Crystal record: Pb2Bi2S7 (Imma)

Pb2Bi2S7 was modelled from Sr2Bi2O7 (Imma; itself a constructed crystal) by replacing O by S, then replacing Sr by Pb.

VASP relaxed the cell in r2SCAN, with PBE PAW potentials (S, Pb_d, Bi_d), a 520 eV cutoff, Gaussian smearing of 0.1 eV. That geometry also served for the hybrid HSE06 (VASP).

Computing times, on virtual CPUs of a shared AMD EPYC server
Method | k-points | One run
r2SCAN (VASP) | 4×4×4 | 4 min on 16 CPUs
HSE06 (VASP) | 4×4×4 | 80 min on 16 CPUs
One run is the wall time to compute the 22-atom cell from scratch, at fixed geometry with those k-points, plus any analysis of its bands, orbitals and charges, which differs between methods. HSE06 (VASP) takes its exact exchange from every second k-point along each axis.

A machine-learned potential finds that this structure, once disturbed, distorts and gains at least 133 meV per atom. The formation energy's elemental references include the S8 molecule. HSE06 tends to make a metal's bands too wide and its moments too large, so a GGA is often nearer to measurement. The density of states is a broadened average over interpolated bands, and can be 20% or more from the value at the Fermi level itself.

Formation energy (eV/atom): r2SCAN gives −0.155
Volume per atom (Å³): r2SCAN gives 26.65
Density of states within 0.4 eV of E_F (states/eV per atom): r2SCAN gives 0.23, HSE06 gives 0.19

It has no band gap in r2SCAN. It has none in HSE06 either. With 6×6×6 k-points in place of 4×4×4, r2SCAN gives a density of states within 0.4 eV of E_F of 0.26 states/eV per atom. GAM in the program VASP disagrees on the volume per atom, giving 28.55 Å³.

At 0 K, the machine-learned potential MACE-MPA-0 finds it unstable, with imaginary vibration at the zone centre (down to 109i cm⁻¹).

The crystal is orthorhombic (Imma). Its primitive cell in POSCAR format:
Pb2Bi2S7
1.0
-5.4644 5.2046 5.1547
5.4644 -5.2046 5.1547
5.4644 5.2046 -5.1547
S Pb Bi
14 4 4
Direct
0.57 0.82 0.75
0.43 0.18 0.25
0.8943 0.2521 0.6422
0.1057 0.7479 0.3578
0.11 0.2521 0.8578
0.89 0.7479 0.1422
0.135 0.743 0.851
0.865 0.257 0.149
0.392 0.2839 0.649
0.608 0.7161 0.351
0.865 0.7161 0.6081
0.135 0.2839 0.3919
0.608 0.257 0.8919
0.392 0.743 0.1081
0.5 0 0.5
0 0 0
0 0.5 0
0 0 0.5
0 0.5 0.5
0.5 0.5 0
0.5 0 0
0.5 0.5 0.5